Relaxed structures: MnRu on amorphous ZrO2

The learned potential PET-MAD made the oxide and the electrode by melting and quenching. DFT then relaxed the atoms toward forces of 0.1 eV/Å.

A periodic stack of oxide and electrode (Mn48O84Ru47Zr42), relaxed in r2SCAN:
221
Lattice="10.5 0 0 0 10.5 0 0 0 26.0037" pbc="T T T"
O 8.62 1.082 0.043
Zr 4.68 6.495 0.034
Zr 3.417 2.772 0.063
O 6.55 5.588 0.082
Zr 1.093 6.306 0.333
Zr 9.338 9.617 0.755
O 7.992 7.884 0.912
Zr 10.024 2.678 0.967
O 3.389 0.75 1.053
Zr 6.758 1.334 1.111
O 0.485 4.579 1.191
O 5.2 2.968 1.304
O 0.231 8.07 1.28
O 4.88 8.363 1.293
O 0.223 0.697 1.363
O 7.954 3.106 1.511
Zr 6.733 4.739 1.931
O 7.685 10.123 1.937
O 4.865 5.926 2.017
O 2.544 2.885 2.126
O 2.122 6.407 2.248
O 2.558 9.056 2.302
Zr 1.921 0.465 2.493
Zr 7.196 8.19 2.688
Zr 3.888 7.546 2.938
O 10.298 2.946 3.04
O 7.652 6.159 3.014
O 5.912 1.185 3.095
Zr 1.38 4.448 3.155
Zr 4.349 2.688 3.297
Zr 0.849 7.919 3.276
O 6.004 4.011 3.703
O 8.971 8.35 3.707
O 0.074 6.036 3.77
O 0.623 9.927 3.804
O 5.524 8.224 4.047
O 3.03 1.105 4.074
O 3.31 4.389 4.096
O 8.664 0.959 4.279
O 2.575 7.689 4.549
Zr 6.669 0.95 4.976
Zr 9.699 2.768 5.009
Zr 9.024 6.574 4.987
O 1.02 3.729 5.079
O 4.877 2.318 5.336
Zr 9.659 9.976 5.268
O 8.77 4.639 5.497
Zr 6.526 4.459 5.6
O 6.95 6.521 5.631
O 7.575 9.518 5.625
O 7.527 2.628 5.688
O 0.042 7.94 5.684
Zr 3.416 0.777 6.076
Zr 2.966 4.148 6.084
O 10.39 1.224 6.157
Zr 5.954 8.198 6.215
O 5.256 10.314 6.157
O 1.974 9.9 6.414
O 4.854 4.88 6.624
O 1.997 5.772 6.615
Zr 2.064 7.824 6.591
O 2.488 2.349 6.845
O 4.109 7.984 7.046
Ru 7.613 2.423 7.733
Ru 9.762 7.349 7.683
Ru 7.966 9.627 7.701
Ru 8.599 4.952 7.902
Mn 5.838 0.218 8.001
Mn 9.965 1.114 7.989
Ru 0.978 5.031 8.246
Ru 5.697 4.471 8.514
Ru 1.675 10.171 8.482
Mn 1.901 2.356 8.625
Mn 9.743 3.135 8.848
Mn 4.124 8.634 8.854
Mn 5.596 2.11 9.043
Mn 8.043 7.693 9.143
Ru 3.792 0.551 9.295
Ru 9.881 9.498 9.345
Mn 3.545 3.224 9.541
Ru 1.289 7.599 9.461
Ru 8.025 0.822 9.622
Ru 3.257 5.614 9.674
Mn 10.008 5.942 9.711
Mn 7.239 3.136 10.044
Mn 0.416 1.154 10.143
Ru 7.531 5.51 10.15
Ru 5.515 7.102 10.119
Ru 6.14 9.596 10.171
Ru 0.927 3.69 10.447
Mn 5.244 4.496 10.848
Mn 3.183 7.885 10.887
Mn 2.451 1.662 11.086
Ru 1.451 9.714 11.231
Mn 4.985 2.351 11.33
Mn 3.812 9.977 11.278
Ru 9.268 2.537 11.504
Ru 10.069 7.769 11.491
Ru 7.619 7.81 11.554
Mn 6.983 1.277 11.706
Ru 1.477 6.001 11.652
Mn 2.993 3.981 11.754
Ru 9.535 5.026 11.818
Ru 9.354 10.261 11.784
Mn 3.955 6.136 12.066
Mn 5.19 8.341 12.232
Ru 7.15 3.859 12.37
Mn 6.089 6.044 12.506
Mn 7.153 9.785 12.665
Ru 0.701 1.238 12.96
Mn 0.874 3.62 13.027
Ru 5.045 0.34 13.075
Mn 3.222 2.151 13.194
Mn 8.274 6.13 13.316
Mn 4.616 4.157 13.437
Ru 3.008 7.854 13.437
Mn 0.807 8.864 13.382
Mn 0.139 6.581 13.635
Mn 2.709 10.347 13.562
Mn 5.87 2.424 13.741
Ru 8.619 1.263 13.793
Mn 2.484 5.335 13.864
Ru 8.947 8.605 13.949
Ru 8.981 3.804 14.176
Ru 6.5 7.776 14.253
Mn 6.687 5.024 14.691
Mn 4.578 6.152 14.703
Mn 6.964 10.254 14.867
Mn 10.49 10.409 14.917
Mn 2.713 3.268 15.02
Ru 4.561 9.211 15.037
Mn 0.557 4.588 15.066
Mn 4.415 1.339 15.335
Mn 0.028 2.173 15.306
Mn 2.098 1.086 15.417
Mn 1.298 7.081 15.356
Ru 7.123 2.542 15.622
Ru 8.496 6.414 15.648
Mn 1.919 9.21 15.582
Mn 4.893 3.881 15.866
Mn 7.574 8.739 16.349
Ru 8.752 0.713 16.405
Ru 2.582 5.247 16.435
Ru 9.91 8.675 16.427
Mn 9.217 3.762 16.502
Mn 6.211 6.686 16.49
Ru 3.596 7.557 16.733
Ru 6.095 0.369 16.974
Ru 10.457 5.946 16.998
Ru 0.941 3.356 17.088
Ru 3.53 10.331 17.09
Ru 7.026 4.597 17.204
Ru 0.842 0.185 17.254
Ru 3.425 2.52 17.393
Mn 4.614 5.53 17.542
Mn 5.72 2.462 17.611
Ru 1.481 8.019 17.769
Ru 5.625 8.564 17.803
O 6.479 3.333 19.027
O 0.976 0.523 19.41
O 4.562 5.338 19.374
O 2.971 2.577 19.549
O 0.211 7.678 19.473
O 6.813 8.323 19.461
Zr 3.095 0.352 19.599
O 8.298 5.363 19.595
Zr 6.48 6.287 19.707
O 5.011 1.033 20.028
Zr 10.298 5.765 20.035
Zr 6.788 10.31 20.194
O 7.878 1.47 20.305
O 10.269 3.612 20.33
O 1.797 5.396 20.301
Zr 3.234 6.839 20.322
O 2.583 8.913 20.304
Zr 4.876 3.16 20.426
Zr 0.342 9.403 20.398
Zr 8.19 3.367 20.551
O 8.873 9.613 20.928
Zr 1.677 3.262 21.066
O 5.148 7.124 21.064
O 6.416 4.536 21.284
O 3.528 4.133 21.728
O 2.065 1.434 21.909
O 9.888 6.049 21.921
O 5.804 9.852 21.92
O 5.538 2.36 22.249
O 2.97 6.989 22.371
O 0.53 8.955 22.429
O 8.589 3.325 22.548
Zr 5.455 7.977 22.917
O 1.198 3.881 23.021
Zr 8.962 9.468 22.983
O 7.534 7.958 23.064
Zr 6.102 4.182 23.388
O 7.53 0.311 23.454
Zr 5.489 0.82 23.55
O 10.114 0.786 23.5
Zr 2.936 5.06 23.545
Zr 9.845 4.998 23.648
O 4.92 5.938 23.695
Zr 2.028 8.252 23.681
O 4.028 9.286 23.687
O 7.749 5.369 23.799
Zr 1.59 1.223 23.898
Zr 8.555 1.986 24.099
O 1.274 6.331 24.173
O 4.233 3.663 24.344
O 3.66 1.228 24.53
O 6.615 2.515 24.577
O 1.784 9.938 24.833
O 9.226 8.848 24.915
Zr 7.813 7.072 25.036
O 5.821 7.886 24.976
O 9.611 3.416 25.066
O 9.664 6.161 25.346
O 1.493 2.412 25.542
O 2.932 7.727 25.574
O 5.73 0.236 25.703
O 2.953 5.126 25.807
Zr 3.887 9.694 25.876

A periodic stack of oxide and electrode (Mn48O84Ru47Zr42), relaxed in r2SCAN:
221
Lattice="10.5 0 0 0 10.5 0 0 0 26.096" pbc="T T T"
Zr 6.514 5.819 0.07
O 5.566 9.966 0.076
Zr 6.939 1.141 0.255
Zr 1.724 3.36 0.29
O 2.755 1.379 0.552
Zr 9.097 3.533 0.702
O 0.262 4.826 1.019
Zr 9.004 9.007 0.957
O 10.49 7.396 1.087
O 2.775 6.717 1.181
O 8.148 5.314 1.364
O 0.071 2.33 1.477
Zr 1.85 8.642 1.596
O 0.248 9.945 1.644
O 7.476 2.809 1.674
O 5.463 1.323 1.811
O 5.486 5.348 1.825
O 8.219 0.231 1.968
O 2.981 3.538 2.109
Zr 3.533 1.571 2.442
O 3.333 9.742 2.408
O 8.448 7.87 2.598
Zr 3.317 5.467 2.788
Zr 10.169 6.274 2.821
Zr 10.27 0.975 2.922
Zr 7.006 4.569 3.003
O 1.193 7.928 3.336
Zr 6.776 1.095 3.432
O 1.765 1.342 3.52
O 6.287 9.543 3.568
O 8.984 4.813 3.812
O 1.469 5.485 3.788
O 4.046 7.096 3.83
O 8.689 1.88 3.865
O 5.981 3.084 3.872
Zr 4.337 9.191 4.136
O 4.413 0.891 4.298
O 6.721 5.991 4.485
Zr 7.578 8.089 4.482
O 3.818 4.472 4.724
O 9.713 7.133 4.679
O 10.449 0.338 4.99
Zr 1.268 7.449 5.338
O 2.609 9.322 5.345
Zr 1.823 0.765 5.515
O 8.267 9.597 5.512
O 6.794 1.434 5.593
O 5.575 8.135 5.57
Zr 5.097 2.637 5.721
Zr 4.896 6.12 5.677
O 0.561 2.687 5.848
Zr 8.869 1.626 5.886
Zr 1.963 4.242 5.904
Zr 8.934 5.4 5.851
O 3.067 2.344 6.184
O 0.377 5.55 6.232
O 2.828 6.39 6.18
O 5.703 4.404 6.544
O 8.05 7.132 6.527
O 8.739 3.513 6.634
O 0.496 8.421 6.981
Zr 9.026 8.842 7.268
Ru 5.453 8.438 7.542
O 9.038 0.47 7.608
Ru 0.082 2.909 7.919
Ru 3.401 9.644 8.242
Ru 2.412 1.528 8.26
Ru 3.058 6.675 8.257
Ru 4.944 4.371 8.458
Ru 5.018 1.358 8.617
Ru 2.139 4.307 8.831
Mn 1.032 8.315 8.826
Ru 7.458 0.29 9.046
Mn 5.311 6.776 9.038
Mn 9.946 0.791 9.243
Ru 7.304 8.091 9.261
Mn 5.352 9.7 9.639
Ru 7.353 5.52 9.693
Ru 8.03 2.908 9.764
Ru 10.183 4.469 9.832
Ru 9.815 6.929 9.774
Mn 1.371 10.1 9.792
Mn 1.078 2.319 10.076
Ru 3.699 2.862 10.231
Mn 3.416 0.476 10.326
Mn 3.229 8.161 10.254
Mn 9.42 9.291 10.296
Mn 1.614 6.505 10.425
Ru 3.833 5.638 10.55
Mn 5.834 3.645 10.558
Mn 5.95 1.183 10.862
Mn 8.451 0.884 11.145
Mn 7.166 9.495 11.148
Ru 5.572 7.376 11.35
Ru 1.704 4.266 11.507
Mn 8.439 4.701 11.604
Ru 8.187 7.208 11.657
Ru 0.305 0.395 11.812
Ru 9.995 2.902 11.922
Ru 0.542 8.206 11.949
Mn 6.293 5.254 11.995
Ru 4.738 9.598 12.032
Mn 2.373 9.765 12.24
Ru 7.374 2.68 12.335
Ru 2.357 1.94 12.351
Ru 10.352 5.7 12.527
Ru 3.161 7.382 12.635
Mn 8.898 9.591 12.633
Mn 4.866 2.171 12.682
Ru 4.082 4.377 12.786
Mn 6.802 8.352 13.339
Ru 6.569 0.339 13.41
Mn 3.84 0.556 13.76
Mn 2.078 5.256 13.781
Ru 9.438 1.285 13.887
Mn 0.7 3.36 13.933
Ru 7.762 5.878 13.933
Mn 5.346 6.428 13.877
Mn 9.267 7.69 13.916
Mn 8.839 3.792 14.045
Mn 6.213 3.871 13.951
Mn 0.164 9.606 14.168
Mn 1.475 0.864 14.307
Mn 1.109 7.287 14.299
Mn 2.928 2.816 14.611
Ru 4.815 8.894 14.601
Mn 2.467 9.033 14.605
Mn 8.281 9.796 14.878
Mn 7.555 1.932 15.133
Mn 10.247 5.51 15.078
Mn 5.223 2.077 15.252
Mn 4.425 4.491 15.296
Ru 3.473 6.773 15.366
Ru 6.981 7.716 15.751
Mn 3.376 0.48 15.871
Mn 1.883 4.726 15.876
Ru 6.128 10.409 16.035
Mn 0.794 2.122 16.078
Mn 9.679 3.424 16.114
Ru 7.147 4.19 16.093
Ru 9.834 8.17 16.189
Mn 9.759 0.339 16.291
Mn 1.268 9.933 16.436
Mn 8.556 5.925 16.52
Mn 5.648 6.026 16.455
Mn 3.258 2.87 16.9
Ru 1.719 7.612 16.859
Mn 3.654 9.178 17.074
Ru 7.582 1.857 17.349
Mn 0.118 5.955 17.343
Ru 7.995 9.584 17.367
Ru 5.394 3.463 17.597
Ru 3.466 5.324 17.571
Ru 4.702 1.048 17.756
Ru 2.027 0.991 17.993
Ru 1.309 3.518 17.976
Ru 9.885 1.83 18.325
Ru 8.623 7.286 18.333
O 4.333 9.58 18.793
O 0.543 5.168 18.939
Zr 10.345 9.559 18.932
O 8.261 9.25 19.416
O 5.577 3.022 19.586
O 3.237 5.099 19.677
Zr 2.065 6.812 19.662
Zr 6.197 9.552 19.775
O 8.584 3.235 19.89
O 9.957 0.726 20.124
O 1.289 8.729 20.11
O 8.885 6.407 20.181
Zr 3.816 3.356 20.505
Zr 9.906 4.598 20.535
Zr 2.84 10.055 20.506
O 6.942 0.705 20.779
O 3.59 7.67 20.775
O 6.504 7.854 20.836
O 2.616 1.667 20.864
Zr 6.951 3.439 21.108
O 1.021 6.05 21.241
O 4.721 10.195 21.219
O 5.565 5.04 21.305
Zr 8.758 0.354 21.719
Zr 5.034 6.806 21.908
Zr 8.331 7.045 22.012
O 9.415 8.874 21.972
O 5.194 2.627 22.114
O 8.352 4.765 22.105
O 0.299 3.696 22.227
O 1.756 10.238 22.401
O 2.874 3.75 22.462
O 7.744 2.179 22.59
Zr 5.723 0.671 22.679
Zr 1.621 1.851 22.732
O 10.11 1.216 22.987
Zr 1.721 5.417 22.968
O 7.289 9.996 23.127
O 6.687 7.169 23.247
O 9.998 6.72 23.319
Zr 0.551 8.734 23.263
O 2.131 7.53 23.401
O 3.873 5.824 23.477
Zr 9.244 3.122 23.631
O 4.799 9.582 23.775
O 3.252 1.552 23.89
Zr 4.528 3.519 24.031
O 5.585 1.649 24.744
O 0.757 2.904 24.668
Zr 6.557 8.789 24.707
O 6.118 4.439 24.854
O 9.031 4.696 24.988
O 1.43 5.73 24.992
O 10.335 8.649 25.075
Zr 3.193 6.987 25.197
Zr 3.873 0.147 25.329
O 8.463 2.211 25.366
Zr 10.019 6.427 25.414
O 3.382 4.042 25.514
O 5.191 7.238 25.575
O 7.97 10.004 25.621
O 2.721 8.941 25.724
O 7.944 7.387 25.776

A periodic stack of oxide and electrode (Mn48O84Ru47Zr42), relaxed in r2SCAN:
221
Lattice="10.5 0 0 0 10.5 0 0 0 26.0002" pbc="T T T"
Zr 7.502 9.774 0.108
O 2.775 2.424 0.171
Zr 3.782 4.364 0.249
O 5.459 5.673 0.17
O 9.29 3.558 0.343
Zr 7.372 2.459 0.386
O 5.282 2.734 0.45
O 1.543 8.484 0.533
O 0.714 1.051 0.884
O 9.525 9.18 0.854
O 8.496 0.908 1.089
O 2.644 5.912 1.05
O 6.001 0.474 1.206
O 7.835 6.206 1.191
O 3.277 0.101 1.46
Zr 5.798 7.054 1.608
O 0.026 6.12 1.702
O 1.055 3.606 1.784
O 4.386 8.413 1.921
O 7.174 8.604 1.921
O 7.371 3.392 2.218
Zr 2.336 1.931 2.269
O 3.683 3.916 2.41
Zr 9.446 4.117 2.389
Zr 2.285 8.866 2.419
Zr 9.852 0.275 2.483
Zr 9.022 7.435 2.452
Zr 2.011 5.203 2.979
Zr 5.166 10.181 2.971
O 1.424 0.271 3.168
Zr 5.596 2.988 3.204
O 0.064 8.725 3.164
O 4.094 1.507 3.302
O 9.795 2.262 3.288
O 5.758 6.333 3.415
O 8.554 5.577 3.476
O 2.242 7.159 3.553
O 6.441 1.182 3.853
O 3.517 9.564 4.049
O 0.261 4.621 4.131
O 8.831 10.365 4.166
O 1.998 2.529 4.428
O 8.564 7.664 4.6
O 6.133 9.176 4.581
O 5.826 3.821 4.876
O 2.829 5.171 4.968
Zr 2.429 0.425 5.118
Zr 6.321 7.204 5.067
Zr 0.05 2.672 5.261
Zr 10.09 9.048 5.331
Zr 7.241 0.161 5.427
Zr 9.303 5.696 5.368
O 0.385 0.724 5.655
Zr 2.565 7.119 5.695
O 1.646 9.034 5.682
O 8.827 3.7 5.846
O 0.342 6.907 5.86
O 4.578 7.286 6.006
O 3.646 1.59 6.23
Zr 3.072 3.584 6.213
O 7.38 5.919 6.317
O 8.6 9.571 6.582
O 6.893 1.665 6.713
Zr 6.815 3.691 6.706
O 1.132 3.53 6.818
O 4.802 4.046 7.131
Ru 4.211 8.661 7.62
Mn 1.68 9.102 7.63
Mn 3.953 0.615 7.756
Ru 0.105 6.927 8.005
Mn 7.82 6.494 8.131
Ru 6.028 0.368 8.21
Mn 9.137 9.311 8.307
Ru 1.386 4.641 8.688
Ru 2.606 7.094 8.796
Ru 0.364 0.518 9.007
Ru 4.308 3.588 9.01
Ru 6.906 8.49 9.014
Mn 5.074 6.697 9.076
Mn 2.615 10.27 9.159
Mn 2.232 2.216 9.308
Ru 6.91 4.749 9.254
Ru 9.362 5.019 9.466
Mn 8.466 0.366 9.575
Mn 0.63 8.662 9.598
Ru 6.684 2.305 9.806
Mn 9.179 7.478 9.867
Mn 4.644 9.232 9.937
Mn 4.38 1.353 10.084
Ru 9.71 2.523 10.282
Mn 3.124 5.06 10.276
Ru 0.967 6.348 10.711
Mn 6.312 10.47 10.661
Ru 6.863 6.783 10.914
Mn 4.159 6.975 10.926
Ru 2.428 8.667 11.109
Ru 2.03 0.926 11.239
Ru 1.133 3.784 11.156
Mn 8.058 9.135 11.215
Mn 10.091 10.363 11.16
Mn 3.366 2.975 11.44
Ru 5.384 4.417 11.381
Mn 7.77 3.764 11.454
Mn 8.17 1.434 11.748
Ru 9.047 5.947 11.841
Mn 5.748 1.955 11.982
Mn 5.684 8.55 12.023
Ru 10.247 8.263 12.348
Ru 4.203 10.454 12.349
Mn 3.179 5.334 12.608
Ru 0.154 1.465 12.856
Ru 9.627 3.694 12.999
Mn 6.708 10.431 12.992
Mn 0.837 5.622 13.096
Ru 5.527 6.37 13.08
Mn 7.797 7.97 13.185
Mn 1.859 9.677 13.152
Mn 7.223 4.703 13.377
Mn 8.981 10.244 13.393
Mn 1.987 3.67 13.542
Ru 3.333 7.648 13.501
Ru 4.483 3.342 13.603
Ru 2.605 1.39 13.947
Ru 7.278 2.264 13.948
Ru 9.269 6.078 14.391
Ru 5.52 8.782 14.411
Mn 5.163 0.954 14.487
Ru 1.008 7.823 14.548
Mn 0.339 10.33 14.697
Mn 6.965 6.548 14.876
Mn 9.366 1.798 15.018
Mn 4.399 5.291 15.142
Mn 2.219 5.762 15.116
Ru 9.057 8.467 15.255
Ru 3.073 9.606 15.332
Ru 0.345 4.09 15.435
Ru 7.381 10.427 15.365
Ru 8.164 4.132 15.641
Mn 2.765 3.422 15.706
Ru 5.635 3.159 15.8
Ru 4.359 7.396 16.139
Ru 1.153 1.474 16.311
Mn 3.643 1.45 16.332
Mn 0.121 6.403 16.359
Mn 5.181 10.203 16.619
Mn 0.766 9.443 16.701
Mn 7.523 1.902 16.771
Ru 6.778 8.24 16.755
Mn 9.366 0.22 16.853
Ru 6.176 5.632 16.873
Mn 8.522 6.323 17.073
Ru 2.122 7.543 17.091
Ru 9.724 2.696 17.317
Ru 1.805 4.938 17.405
Ru 4.203 4.125 17.546
Mn 2.5 10.283 17.572
Mn 5.338 1.662 17.706
Ru 9.279 8.434 17.814
Mn 7.164 3.774 17.905
Mn 9.665 4.891 18.029
Ru 7.294 10.327 18.047
Zr 4.241 6.692 18.91
O 2.188 6.642 18.993
O 2.581 10.155 19.425
O 4.951 1.597 19.523
O 4.164 4.784 19.547
O 7.236 3.999 19.733
O 10.129 8.576 19.704
Zr 4.674 10.081 19.67
O 9.783 4.938 20.009
O 6.742 9.989 19.997
O 0.649 1.749 20.201
Zr 5.332 3.386 20.303
Zr 0.588 6.722 20.277
O 4.738 8.061 20.315
Zr 0.758 10.231 20.357
O 7.014 6.803 20.548
Zr 8.176 8.711 20.51
Zr 0.341 3.4 21.167
Zr 8.028 5.216 21.244
O 1.607 8.114 21.359
O 1.373 5.225 21.488
O 9.29 10.268 21.586
O 4.227 0.099 21.728
O 9.36 7.06 21.708
O 4.134 2.898 21.936
O 6.377 4.225 22.003
O 4.123 5.865 22.07
Zr 5.593 7.105 22.108
O 9.19 3.085 22.2
O 1.553 10.498 22.163
O 6.795 1.413 22.344
O 7.122 8.827 22.464
Zr 2.897 1.378 22.741
O 1.629 2.994 22.777
Zr 8.736 1.137 23.018
Zr 2.693 4.92 23.072
O 4.458 8.436 23.108
Zr 2.366 8.631 23.127
Zr 5.7 10.193 23.137
O 7.351 6.245 23.185
Zr 5.797 3.008 23.474
Zr 8.906 7.888 23.608
O 4.556 1.379 23.973
O 2.378 6.732 24.056
O 0.473 8.377 24.131
O 4.208 4.132 24.265
O 10.381 1.48 24.415
O 8.949 9.873 24.363
O 2.452 10.372 24.483
O 7.253 1.173 24.732
O 7.159 3.835 24.756
O 9.606 6.281 24.837
O 1.597 4.57 25.073
O 5.528 9.744 25.105
O 7.472 7.875 25.159
Zr 7.619 5.751 25.28
Zr 0.369 10.063 25.378
Zr 0.641 2.872 25.725
Zr 1.05 6.627 25.725
Zr 4.37 0.78 25.956

A periodic stack of oxide and electrode (Mn48O84Ru47Zr42), relaxed in r2SCAN:
221
Lattice="10.5 0 0 0 10.5 0 0 0 25.2187" pbc="T T T"
Zr 7.815 5.558 0.018
Zr 6.724 2.09 0.09
O 8.59 3.37 0.059
O 8.056 0.279 0.345
Zr 3.973 10.341 0.339
Zr 4.425 5.666 0.395
O 10.425 1.642 0.835
O 2.671 6.497 0.807
O 8.351 7.508 1.016
O 2.625 1.218 1.109
O 0.503 4.129 1.161
O 10.46 9.372 1.293
O 5.137 1.431 1.418
O 3.442 4.165 1.465
O 5.652 9.316 1.547
O 0.284 6.814 1.766
O 7.933 4.898 1.976
O 2.99 9.35 1.963
O 7.452 2.088 2.104
Zr 9.239 3.074 2.062
O 5.22 6.507 2.102
Zr 1.746 5.385 2.194
Zr 1.158 0.285 2.272
Zr 3.748 2.468 2.606
Zr 9.451 7.979 2.846
Zr 6.543 0.321 2.908
Zr 4.237 8.2 3.062
O 8.275 9.711 3.133
O 10.154 1.544 3.31
Zr 6.529 5.431 3.325
O 2.242 1.508 3.622
O 5.14 3.887 3.626
O 10.114 4.156 3.624
O 2.74 6.735 3.661
O 2.385 4.11 3.946
O 7.846 6.955 3.874
O 0.323 9.367 3.933
O 4.963 1.313 4.022
O 5.691 9.221 4.23
O 10.42 6.842 4.515
O 7.545 1.26 4.621
Zr 0.852 2.777 4.587
O 3.131 9.077 4.705
Zr 9.213 0.142 4.835
O 7.505 4.201 4.753
O 5.282 6.472 4.821
Zr 6.086 2.706 5.183
Zr 3.631 5.272 5.191
Zr 9.27 5.281 5.243
Zr 1.52 7.948 5.23
O 0.251 1.17 5.724
Zr 6.772 7.867 5.651
O 8.286 9.188 5.891
Zr 4.333 10.265 5.918
O 0.007 3.897 6.143
O 4.478 3.688 6.174
O 2.425 6.418 6.312
O 7.91 6.332 6.355
O 5.657 1.203 6.542
O 5.343 8.727 6.817
Mn 1.512 0.83 7.005
Ru 3.433 2.248 7.431
Ru 1.203 3.24 7.805
Ru 9.036 3.676 7.808
Ru 0.592 9.584 7.887
Mn 8.615 6.328 8.017
Ru 8.532 8.956 7.982
Ru 1.481 7.226 8.163
Ru 8.826 1.042 8.444
Ru 5.768 1.052 8.563
Ru 3.255 10.067 8.575
Mn 5.636 8.798 8.665
Ru 3.074 5.297 9.016
Ru 0.102 5.218 9.052
Ru 5.139 3.525 9.184
Mn 1.565 1.318 9.254
Mn 7.466 2.834 9.335
Mn 8.007 5.052 9.522
Ru 5.546 6.046 9.519
Mn 7.359 7.658 9.586
Ru 3.663 7.771 9.62
Mn 7.297 10.098 9.692
Mn 3.727 1.683 9.785
Ru 9.785 7.474 9.818
Ru 10.185 2.726 9.872
Mn 1.431 8.95 9.961
Mn 9.773 9.905 9.951
Mn 2.044 3.61 10.085
Mn 4.952 10.195 10.518
Ru 1.457 6.495 10.927
Mn 5.949 1.83 11.009
Mn 8.506 1.086 11.085
Mn 6.312 4.377 11.116
Mn 0.498 0.604 11.172
Mn 2.795 10.375 11.205
Mn 10.101 4.801 11.399
Ru 5.738 7.943 11.411
Mn 8.141 3.24 11.459
Ru 3.967 5.932 11.548
Ru 4.127 3.435 11.561
Ru 7.919 6.208 11.629
Ru 8.411 8.682 11.66
Mn 2.208 2.053 11.779
Mn 3.077 8.248 11.939
Ru 0.682 8.759 12.221
Mn 1.907 4.357 12.331
Ru 6.769 10.441 12.356
Ru 10.435 2.626 12.506
Mn 9.928 6.815 12.666
Mn 9.491 0.095 13.106
Ru 4.17 1.381 13.066
Mn 4.46 9.62 13.065
Ru 6.107 3.043 13.314
Ru 6.067 5.647 13.282
Ru 1.474 0.433 13.5
Mn 8.069 1.8 13.509
Ru 8.548 4.43 13.543
Ru 1.789 6.647 13.598
Mn 4.262 7.191 13.677
Mn 6.392 8.258 13.672
Mn 0.35 4.653 13.951
Ru 3.744 4.751 13.952
Mn 8.528 8.779 14.136
Mn 2.495 8.877 14.383
Ru 2.075 2.764 14.464
Mn 6.485 0.248 14.663
Mn 7.877 6.473 14.727
Mn 0.188 9.149 14.711
Mn 10.047 6.739 14.808
Ru 9.941 2.392 15.011
Mn 3.239 0.376 15.268
Mn 4.708 9.052 15.305
Ru 4.716 2.365 15.396
Mn 8.916 0.118 15.519
Ru 6.529 4.464 15.598
Mn 5.841 6.905 15.585
Mn 1.28 5.256 15.797
Ru 7.318 2.097 15.903
Ru 3.392 6.785 15.868
Ru 0.934 0.689 16.145
Ru 9.141 4.565 16.08
Mn 1.17 7.703 16.2
Ru 7.009 8.947 16.23
Mn 9.165 8.16 16.413
Ru 3.374 4.1 16.561
Ru 5.248 0.375 16.819
Ru 0.974 3.273 16.985
Ru 2.941 9.147 16.975
Mn 2.942 1.647 17.089
Mn 4.992 5.341 17.23
Ru 7.553 6.419 17.199
Mn 10.393 6.202 17.278
Mn 0.128 9.371 17.26
Mn 5.126 7.986 17.405
Ru 9.251 1.947 17.477
Zr 7.514 0.228 18.838
O 0.247 2.641 18.781
O 5.551 0.641 18.854
O 2.973 1.34 18.937
Zr 7.16 3.965 18.931
O 5.1 4.615 19.054
O 0.16 6.374 19.069
O 2.846 8.28 19.054
O 0.391 9.44 19.053
O 8.034 2.136 19.223
O 7.886 5.772 19.171
O 5.351 8.382 19.271
Zr 4.083 6.563 19.633
Zr 0.887 0.872 19.659
Zr 0.555 4.435 19.731
Zr 3.661 3.132 19.842
Zr 4.012 10.063 19.779
O 2.596 5.125 19.918
Zr 7.158 7.46 19.853
O 8.244 9.133 19.883
Zr 1.077 7.879 20.114
O 9.181 4.105 20.512
O 9.743 0.799 20.732
O 1.77 2.733 20.836
O 2.202 10.183 20.928
O 6.633 3.502 20.976
O 5.591 6.591 21.084
O 7.11 0.505 21.179
O 4.265 1.508 21.153
O 2.879 7.369 21.392
O 0.585 5.694 21.522
Zr 8.404 2.208 21.557
O 8.38 7.234 21.55
O 3.859 4.011 21.744
O 4.67 9.348 21.685
O 0.284 8.702 21.777
Zr 8.824 9.425 21.924
Zr 9.118 5.45 22.2
Zr 2.42 5.563 22.443
Zr 5.552 0.578 22.554
Zr 2.728 2.202 22.764
O 9.54 3.446 22.83
Zr 5.691 3.987 22.78
Zr 2.404 9.051 22.79
Zr 5.363 7.61 22.927
O 8.999 0.611 23.045
O 6.888 9.003 23.063
O 6.963 2.263 23.195
O 7.319 5.223 23.17
O 3.334 0.335 23.502
O 4.357 5.747 23.501
O 1.659 7.05 23.628
O 0.948 1.595 23.671
O 4.575 2.487 23.689
O 1.924 3.995 23.657
O 4.007 8.497 24.139
O 9.236 8.737 24.11
O 9.67 5.86 24.259
O 1.258 9.441 24.414
Zr 0.161 3.281 24.507
O 5.785 0.231 24.56
Zr 10.072 0.162 24.673
O 6.247 7.018 24.792
Zr 0.301 7.607 25.048
O 6.018 4.194 25.212
Zr 7.268 8.966 25.179
